Relaxed structures: P6/mmm ThNi2(10-10) on Immm Li2PdO2(001)

3 cells of ThNi2(10-10) on 4 of Li2PdO2(001), with [0001] along [010]; the film is strained by −0.7% and −2.0% in the plane and +2.4% along its normal. The learned potential PET-MAD placed the film on the substrate, for up to three pairs of terminations. DFT then relaxed up to 6 Å on each side of the interface, with the rest of the substrate held and the rest of the film rigid, and the same atoms of each slab alone.

The interface (40 Li, 24 Ni, 40 O, 20 Pd and 12 Th atoms), relaxed in r2SCAN+rVV10:
136
Lattice="0 3.7321 0 -11.9538 0 0 0 0 50.4" pbc="T T F"
Li -10.466 1.86 7.185
Li -7.477 1.86 7.185
Li -4.489 1.86 7.185
Li -1.5 1.86 7.185
O -10.462 3.725 7.316
O -7.473 3.725 7.316
O -4.485 3.725 7.316
O -1.496 3.725 7.316
Pd -8.966 3.728 8.67
Pd -5.977 3.728 8.67
Pd -2.989 3.728 8.67
Pd 0 3.728 8.67
O -10.46 3.729 10.071
O -7.472 3.729 10.071
O -4.484 3.729 10.071
O -1.495 3.729 10.071
Li -10.461 1.862 10.538
Li -7.472 1.862 10.538
Li -4.484 1.862 10.538
Li -1.495 1.862 10.538
Li -11.951 3.729 11.421
Li -8.963 3.729 11.421
Li -5.975 3.729 11.421
Li -2.986 3.729 11.421
O -8.965 1.863 11.875
O -5.977 1.863 11.875
O -2.988 1.863 11.875
O 0 1.863 11.875
Pd -10.46 1.866 13.257
Pd -7.471 1.866 13.257
Pd -4.483 1.866 13.257
Pd -1.494 1.866 13.257
O -8.965 1.866 14.644
O -5.977 1.866 14.644
O -2.988 1.866 14.644
O 0 1.866 14.644
Li -8.965 0 15.09
Li -5.977 0 15.09
Li -2.988 0 15.09
Li 0 0 15.09
Li -10.46 1.866 16.003
Li -7.471 1.866 16.003
Li -4.483 1.866 16.003
Li -1.494 1.866 16.003
O -10.46 0 16.45
O -7.471 0 16.45
O -4.483 0 16.45
O -1.494 0 16.45
Pd -8.965 0 17.837
Pd -5.977 0 17.837
Pd -2.988 0 17.837
Pd 0 0 17.837
O -10.46 0 19.224
O -7.471 0 19.224
O -4.483 0 19.224
O -1.494 0 19.224
Li -10.46 1.866 19.67
Li -7.471 1.866 19.67
Li -4.483 1.866 19.67
Li -1.494 1.866 19.67
Li -8.965 0 20.583
Li -5.977 0 20.583
Li -2.988 0 20.583
Li 0 0 20.583
O -8.965 1.866 21.029
O -5.977 1.866 21.029
O -2.988 1.866 21.029
O 0 1.866 21.029
Pd -10.46 1.866 22.416
Pd -7.471 1.866 22.416
Pd -4.483 1.866 22.416
Pd -1.494 1.866 22.416
O -8.991 1.865 23.831
O -5.951 1.86 23.757
O -2.992 1.864 23.813
O -0.011 1.868 23.821
Li -5.95 3.725 24.125
Li -3.002 3.729 24.249
Li -0.023 0.003 24.317
Li -8.918 3.731 24.406
Li -7.422 1.856 25.058
Li -4.517 1.863 25.114
Li -1.533 1.863 25.17
Li -10.514 1.874 25.263
O -7.283 3.721 25.421
O -4.53 3.728 25.607
O -1.602 3.726 25.695
O -10.735 0.012 25.835
Pd -6.044 0.016 26.949
Pd -9.153 0.039 27.135
Pd -3.132 0.006 27.061
Pd -0.264 0.017 27.212
Li -7.732 1.908 27.923
O -7.472 0.045 28.436
O -4.61 0.028 28.496
Li -10.399 1.906 28.557
Li -5.045 1.892 28.62
O -1.844 0.016 28.662
Li -1.297 1.881 28.833
O -11.158 0.053 28.956
Th -3.334 0.022 30.525
Th -7.347 0.036 30.709
Th -11.329 0.035 31.089
Ni -5.342 1.896 31.444
Ni -9.239 1.904 31.76
Ni -1.442 1.894 31.786
Ni -7.176 1.906 33.026
Ni -3.498 1.899 32.961
Ni -11.315 1.906 33.199
Th -5.294 0.043 34.198
Th -9.225 0.045 34.287
Th -1.407 0.043 34.286
Ni -7.267 1.913 35.415
Ni -3.317 1.911 35.367
Ni -11.269 1.913 35.501
Ni -9.275 1.915 36.683
Ni -5.29 1.915 36.683
Ni -1.306 1.915 36.683
Th -11.271 0.048 37.864
Th -7.286 0.048 37.864
Th -3.302 0.048 37.864
Ni -9.287 1.91 39.013
Ni -5.302 1.91 39.013
Ni -1.318 1.91 39.013
Ni -11.28 1.912 40.174
Ni -7.295 1.912 40.174
Ni -3.311 1.912 40.174
Th -9.286 0.044 41.488
Th -5.302 0.044 41.488
Th -1.317 0.044 41.488
Ni -11.281 1.907 42.498
Ni -7.296 1.907 42.498
Ni -3.312 1.907 42.498
Ni -9.29 1.907 43.537
Ni -5.305 1.907 43.537
Ni -1.32 1.907 43.537

The slab of Immm Li2PdO2(001) alone (40 Li, 40 O and 20 Pd atoms), relaxed in r2SCAN+rVV10:
100
Lattice="0 3.7321 0 -11.9538 0 0 0 0 34.56" pbc="T T F"
Li -10.466 1.86 6.625
Li -7.477 1.86 6.625
Li -4.489 1.86 6.625
Li -1.5 1.86 6.625
O -10.462 3.725 6.756
O -7.473 3.725 6.756
O -4.485 3.725 6.756
O -1.496 3.725 6.756
Pd -8.966 3.728 8.11
Pd -5.977 3.728 8.11
Pd -2.989 3.728 8.11
Pd 0 3.728 8.11
O -10.46 3.729 9.511
O -7.472 3.729 9.511
O -4.484 3.729 9.511
O -1.495 3.729 9.511
Li -10.461 1.862 9.978
Li -7.472 1.862 9.978
Li -4.484 1.862 9.978
Li -1.495 1.862 9.978
Li -11.951 3.729 10.861
Li -8.963 3.729 10.861
Li -5.975 3.729 10.861
Li -2.986 3.729 10.861
O -8.965 1.863 11.316
O -5.977 1.863 11.316
O -2.988 1.863 11.316
O 0 1.863 11.316
Pd -10.46 1.866 12.697
Pd -7.471 1.866 12.697
Pd -4.483 1.866 12.697
Pd -1.494 1.866 12.697
O -8.965 1.866 14.084
O -5.977 1.866 14.084
O -2.988 1.866 14.084
O 0 1.866 14.084
Li -8.965 0 14.531
Li -5.977 0 14.531
Li -2.988 0 14.531
Li 0 0 14.531
Li -10.46 1.866 15.444
Li -7.471 1.866 15.444
Li -4.483 1.866 15.444
Li -1.494 1.866 15.444
O -10.46 0 15.89
O -7.471 0 15.89
O -4.483 0 15.89
O -1.494 0 15.89
Pd -8.965 0 17.277
Pd -5.977 0 17.277
Pd -2.988 0 17.277
Pd 0 0 17.277
O -10.46 0 18.664
O -7.471 0 18.664
O -4.483 0 18.664
O -1.494 0 18.664
Li -10.46 1.866 19.11
Li -7.471 1.866 19.11
Li -4.483 1.866 19.11
Li -1.494 1.866 19.11
Li -8.965 0 20.023
Li -5.977 0 20.023
Li -2.988 0 20.023
Li 0 0 20.023
O -8.965 1.866 20.47
O -5.977 1.866 20.47
O -2.988 1.866 20.47
O 0 1.866 20.47
Pd -10.46 1.866 21.856
Pd -7.471 1.866 21.856
Pd -4.483 1.866 21.856
Pd -1.494 1.866 21.856
O -8.965 1.869 23.241
O -5.977 1.869 23.241
O -2.988 1.869 23.241
O 0 1.869 23.241
Li -11.952 0.003 23.701
Li -8.964 0.004 23.701
Li -5.975 0.004 23.702
Li -2.986 0.004 23.702
Li -10.459 1.87 24.581
Li -7.47 1.871 24.58
Li -4.481 1.871 24.581
Li -1.492 1.871 24.581
O -10.459 0.005 25.05
O -7.471 0.005 25.049
O -4.482 0.005 25.05
O -1.494 0.005 25.049
Pd -8.965 0.013 26.449
Pd -5.977 0.014 26.449
Pd -2.988 0.013 26.449
Pd 0 0.013 26.449
O -10.459 0.021 27.812
O -7.471 0.023 27.813
O -4.482 0.022 27.811
O -1.494 0.022 27.813
Li -10.46 1.887 27.965
Li -7.471 1.889 27.965
Li -4.483 1.888 27.965
Li -1.494 1.888 27.966

The strained slab of P6/mmm ThNi2(10-10) alone (24 Ni and 12 Th atoms), relaxed in r2SCAN+rVV10:
36
Lattice="0 3.7321 0 -11.9538 0 0 0 0 25.6" pbc="T T F"
Th -11.105 0.123 6.502
Th -7.12 0.123 6.502
Th -3.136 0.123 6.503
Ni -9.112 1.989 7.014
Ni -5.128 1.989 7.013
Ni -1.143 1.988 7.015
Ni -11.104 1.989 8.557
Ni -7.119 1.989 8.557
Ni -3.135 1.989 8.557
Th -9.106 0.122 9.797
Th -5.122 0.122 9.797
Th -1.137 0.122 9.797
Ni -11.088 1.988 10.957
Ni -7.104 1.988 10.957
Ni -3.119 1.988 10.957
Ni -9.094 1.988 12.22
Ni -5.109 1.988 12.22
Ni -1.124 1.988 12.22
Th -11.089 0.122 13.401
Th -7.105 0.122 13.401
Th -3.12 0.122 13.401
Ni -9.105 1.984 14.55
Ni -5.121 1.984 14.55
Ni -1.136 1.984 14.55
Ni -11.098 1.985 15.711
Ni -7.114 1.985 15.711
Ni -3.129 1.985 15.711
Th -9.105 0.117 17.025
Th -5.12 0.117 17.025
Th -1.136 0.117 17.025
Ni -11.099 1.98 18.035
Ni -7.115 1.98 18.035
Ni -3.13 1.98 18.035
Ni -9.108 1.981 19.074
Ni -5.123 1.981 19.074
Ni -1.139 1.981 19.074

The interface (40 Li, 24 Ni, 40 O, 20 Pd and 12 Th atoms), relaxed in r2SCAN+rVV10:
136
Lattice="0 3.7321 0 -11.9538 0 0 0 0 50.4" pbc="T T F"
Li -10.466 1.86 7.215
Li -7.477 1.86 7.215
Li -4.489 1.86 7.215
Li -1.5 1.86 7.215
O -10.462 3.725 7.346
O -7.473 3.725 7.346
O -4.485 3.725 7.346
O -1.496 3.725 7.346
Pd -8.966 3.728 8.7
Pd -5.977 3.728 8.7
Pd -2.989 3.728 8.7
Pd 0 3.728 8.7
O -10.46 3.729 10.101
O -7.472 3.729 10.101
O -4.484 3.729 10.101
O -1.495 3.729 10.101
Li -10.461 1.862 10.568
Li -7.472 1.862 10.568
Li -4.484 1.862 10.568
Li -1.495 1.862 10.568
Li -11.951 3.729 11.451
Li -8.963 3.729 11.451
Li -5.975 3.729 11.451
Li -2.986 3.729 11.451
O -8.965 1.863 11.906
O -5.977 1.863 11.906
O -2.988 1.863 11.906
O 0 1.863 11.906
Pd -10.46 1.866 13.287
Pd -7.471 1.866 13.287
Pd -4.483 1.866 13.287
Pd -1.494 1.866 13.287
O -8.965 1.866 14.674
O -5.977 1.866 14.674
O -2.988 1.866 14.674
O 0 1.866 14.674
Li -8.965 0 15.121
Li -5.977 0 15.121
Li -2.988 0 15.121
Li 0 0 15.121
Li -10.46 1.866 16.034
Li -7.471 1.866 16.034
Li -4.483 1.866 16.034
Li -1.494 1.866 16.034
O -10.46 0 16.48
O -7.471 0 16.48
O -4.483 0 16.48
O -1.494 0 16.48
Pd -8.965 0 17.867
Pd -5.977 0 17.867
Pd -2.988 0 17.867
Pd 0 0 17.867
O -10.46 0 19.254
O -7.471 0 19.254
O -4.483 0 19.254
O -1.494 0 19.254
Li -10.46 1.866 19.7
Li -7.471 1.866 19.7
Li -4.483 1.866 19.7
Li -1.494 1.866 19.7
Li -8.965 0 20.613
Li -5.977 0 20.613
Li -2.988 0 20.613
Li 0 0 20.613
O -8.965 1.866 21.06
O -5.977 1.866 21.06
O -2.988 1.866 21.06
O 0 1.866 21.06
Pd -10.46 1.866 22.446
Pd -7.471 1.866 22.446
Pd -4.483 1.866 22.446
Pd -1.494 1.866 22.446
O -8.942 1.91 23.816
O -5.957 1.903 23.846
O -3.005 1.903 23.846
O -0.02 1.91 23.816
Li -8.892 0.047 24.198
Li -0.065 0.046 24.203
Li -5.955 0.043 24.344
Li -2.998 0.043 24.348
Li -10.453 1.936 25.09
Li -7.439 1.924 25.23
Li -1.513 1.924 25.228
Li -4.476 1.917 25.281
O -10.449 0.066 25.385
O -7.357 0.057 25.672
O -1.585 0.056 25.67
O -4.469 0.053 25.891
Pd -11.75 0.175 26.846
Pd -9.142 0.175 26.843
Pd -6.057 0.157 27.206
Pd -2.88 0.157 27.207
Li -4.467 2.096 28.42
O -7.774 0.259 28.46
O -1.157 0.259 28.462
O -4.467 0.236 28.587
Li -8.518 2.12 28.569
Li -0.415 2.119 28.561
Li -10.435 0.297 28.988
O -10.418 2.156 29.497
Ni -7.836 0.295 30.328
Ni -1.052 0.294 30.328
Ni -4.452 0.284 30.421
Th -10.401 2.227 31.605
Th -6.358 2.232 31.678
Th -2.502 2.231 31.683
Ni -8.417 0.395 32.648
Ni -0.414 0.394 32.634
Ni -4.416 0.41 32.808
Ni -10.394 0.437 34.029
Ni -6.469 0.447 34.044
Ni -2.356 0.447 34.041
Th -8.394 2.333 35.192
Th -4.399 2.336 35.225
Th -0.407 2.333 35.188
Ni -10.364 0.485 36.413
Ni -6.38 0.485 36.413
Ni -2.395 0.485 36.413
Ni -8.371 0.487 37.655
Ni -4.386 0.487 37.655
Ni -0.402 0.487 37.655
Th -10.379 2.352 38.787
Th -6.395 2.352 38.787
Th -2.41 2.352 38.787
Ni -8.385 0.483 40.006
Ni -4.4 0.483 40.006
Ni -0.415 0.483 40.006
Ni -10.378 0.481 41.196
Ni -6.393 0.481 41.196
Ni -2.409 0.481 41.196
Th -8.406 2.346 42.394
Th -4.422 2.346 42.394
Th -0.437 2.346 42.394
Ni -10.429 0.467 43.472
Ni -6.445 0.467 43.472
Ni -2.46 0.467 43.472

The strained slab of P6/mmm ThNi2(10-10) alone (24 Ni and 12 Th atoms), relaxed in r2SCAN+rVV10:
36
Lattice="0 3.7321 0 -11.9538 0 0 0 0 25.92" pbc="T T F"
Ni -8.585 0.93 6.461
Ni -4.593 0.929 6.466
Ni -0.61 0.926 6.467
Th -10.406 2.803 7.533
Th -6.421 2.803 7.532
Th -2.437 2.803 7.537
Ni -8.284 0.941 8.742
Ni -4.303 0.941 8.749
Ni -0.315 0.942 8.75
Ni -10.275 0.942 9.971
Ni -6.297 0.941 9.971
Ni -2.311 0.942 9.972
Th -8.261 2.809 11.129
Th -4.277 2.809 11.13
Th -0.291 2.81 11.13
Ni -10.234 0.944 12.351
Ni -6.25 0.944 12.351
Ni -2.265 0.944 12.351
Ni -8.241 0.946 13.593
Ni -4.256 0.946 13.593
Ni -0.271 0.946 13.593
Th -10.249 2.811 14.725
Th -6.264 2.811 14.725
Th -2.28 2.811 14.725
Ni -8.255 0.942 15.944
Ni -4.27 0.942 15.944
Ni -0.285 0.942 15.944
Ni -10.248 0.94 17.134
Ni -6.263 0.94 17.134
Ni -2.279 0.94 17.134
Th -8.276 2.805 18.332
Th -4.292 2.805 18.332
Th -0.307 2.805 18.332
Ni -10.299 0.926 19.41
Ni -6.315 0.926 19.41
Ni -2.33 0.926 19.41

The interface (40 Li, 24 Ni, 40 O, 20 Pd and 12 Th atoms), relaxed in r2SCAN+rVV10:
136
Lattice="0 3.7321 0 -11.9538 0 0 0 0 50.4" pbc="T T F"
Li -10.466 1.86 7.412
Li -7.477 1.86 7.412
Li -4.489 1.86 7.412
Li -1.5 1.86 7.412
O -10.462 3.725 7.543
O -7.473 3.725 7.543
O -4.485 3.725 7.543
O -1.496 3.725 7.543
Pd -8.966 3.728 8.897
Pd -5.977 3.728 8.897
Pd -2.989 3.728 8.897
Pd 0 3.728 8.897
O -10.46 3.729 10.298
O -7.472 3.729 10.298
O -4.484 3.729 10.298
O -1.495 3.729 10.298
Li -10.461 1.862 10.765
Li -7.472 1.862 10.765
Li -4.484 1.862 10.765
Li -1.495 1.862 10.765
Li -11.951 3.729 11.648
Li -8.963 3.729 11.648
Li -5.975 3.729 11.648
Li -2.986 3.729 11.648
O -8.965 1.863 12.102
O -5.977 1.863 12.102
O -2.988 1.863 12.102
O 0 1.863 12.102
Pd -10.46 1.866 13.484
Pd -7.471 1.866 13.484
Pd -4.483 1.866 13.484
Pd -1.494 1.866 13.484
O -8.965 1.866 14.871
O -5.977 1.866 14.871
O -2.988 1.866 14.871
O 0 1.866 14.871
Li -8.965 0 15.317
Li -5.977 0 15.317
Li -2.988 0 15.317
Li 0 0 15.317
Li -10.46 1.866 16.23
Li -7.471 1.866 16.23
Li -4.483 1.866 16.23
Li -1.494 1.866 16.23
O -10.46 0 16.677
O -7.471 0 16.677
O -4.483 0 16.677
O -1.494 0 16.677
Pd -8.965 0 18.064
Pd -5.977 0 18.064
Pd -2.988 0 18.064
Pd 0 0 18.064
O -10.46 0 19.45
O -7.471 0 19.45
O -4.483 0 19.45
O -1.494 0 19.45
Li -10.46 1.866 19.897
Li -7.471 1.866 19.897
Li -4.483 1.866 19.897
Li -1.494 1.866 19.897
Li -8.965 0 20.81
Li -5.977 0 20.81
Li -2.988 0 20.81
Li 0 0 20.81
O -8.965 1.866 21.256
O -5.977 1.866 21.256
O -2.988 1.866 21.256
O 0 1.866 21.256
Pd -10.46 1.866 22.643
Pd -7.471 1.866 22.643
Pd -4.483 1.866 22.643
Pd -1.494 1.866 22.643
O -8.964 1.866 24.025
O -5.978 1.867 24.034
O -2.989 1.867 24.025
O 0.001 1.867 24.022
Li -11.952 0.001 24.479
Li -8.984 0.001 24.485
Li -5.978 0.001 24.487
Li -2.97 0.001 24.485
Li -10.473 1.867 25.392
Li -7.491 1.867 25.373
Li -4.466 1.867 25.367
Li -1.478 1.867 25.388
O -10.457 0.001 25.811
O -1.493 0.001 25.807
O -7.489 0.001 25.854
O -4.47 0.001 25.852
Pd -11.953 0.002 27.204
Pd -5.98 0.003 27.241
Pd -2.941 0.003 27.246
Pd -9.008 0.002 27.251
O -7.505 0.004 28.637
O -4.453 0.005 28.628
O -10.55 0.004 28.664
O -1.406 0.005 28.671
Li -4.506 1.871 28.709
Li -7.331 1.87 28.796
Li -10.279 1.871 29.133
Li -1.621 1.871 29.111
Ni -11.93 0.005 30.157
Ni -7.979 0.005 30.431
Ni -4.027 0.006 30.43
Ni -10.003 0.007 31.449
Ni -1.96 0.007 31.361
Ni -6.002 0.007 31.653
Th -0.01 1.873 32.433
Th -7.998 1.873 32.609
Th -3.964 1.873 32.586
Ni -1.964 0.008 33.705
Ni -10.007 0.008 33.783
Ni -5.963 0.008 33.94
Ni -8.027 0.007 35.02
Ni -3.897 0.008 35.015
Ni -0.029 0.007 35.013
Th -9.959 1.873 36.203
Th -5.974 1.873 36.203
Th -1.99 1.873 36.203
Ni -11.949 0.006 37.385
Ni -7.965 0.006 37.385
Ni -3.98 0.006 37.385
Ni -9.957 0.003 38.623
Ni -5.972 0.003 38.623
Ni -1.988 0.003 38.623
Th -11.951 1.872 39.723
Th -7.966 1.872 39.723
Th -3.982 1.872 39.723
Ni -9.953 0.01 40.998
Ni -5.969 0.01 40.998
Ni -1.984 0.01 40.998
Ni -11.947 0.001 42.433
Ni -7.962 0.001 42.433
Ni -3.977 0.001 42.433
Th -9.952 1.877 43.076
Th -5.967 1.877 43.076
Th -1.983 1.877 43.076

The strained slab of P6/mmm ThNi2(10-10) alone (24 Ni and 12 Th atoms), relaxed in r2SCAN+rVV10:
36
Lattice="0 3.7321 0 -11.9538 0 0 0 0 25.6" pbc="T T F"
Ni -11.942 0.013 6.521
Ni -7.935 0.013 6.494
Ni -4.052 0.013 6.498
Ni -9.936 0.013 7.538
Ni -2.022 0.013 7.472
Ni -5.993 0.013 7.654
Th -7.981 1.879 8.512
Th -3.978 1.879 8.507
Th -0.009 1.879 8.509
Ni -1.985 0.014 9.808
Ni -9.982 0.014 9.858
Ni -5.971 0.014 9.943
Ni -7.996 0.014 11.026
Ni -3.943 0.014 11.024
Ni -0.019 0.014 11.023
Th -9.96 1.881 12.205
Th -5.975 1.881 12.205
Th -1.991 1.881 12.205
Ni -11.95 0.013 13.387
Ni -7.966 0.013 13.387
Ni -3.981 0.013 13.387
Ni -9.958 0.01 14.625
Ni -5.973 0.01 14.625
Ni -1.988 0.01 14.625
Th -11.952 1.879 15.725
Th -7.967 1.879 15.725
Th -3.983 1.879 15.725
Ni -9.954 0.018 17
Ni -5.97 0.018 17
Ni -1.985 0.018 17
Ni -11.947 0.009 18.435
Ni -7.963 0.009 18.435
Ni -3.978 0.009 18.435
Th -9.953 1.885 19.078
Th -5.968 1.885 19.078
Th -1.984 1.885 19.078
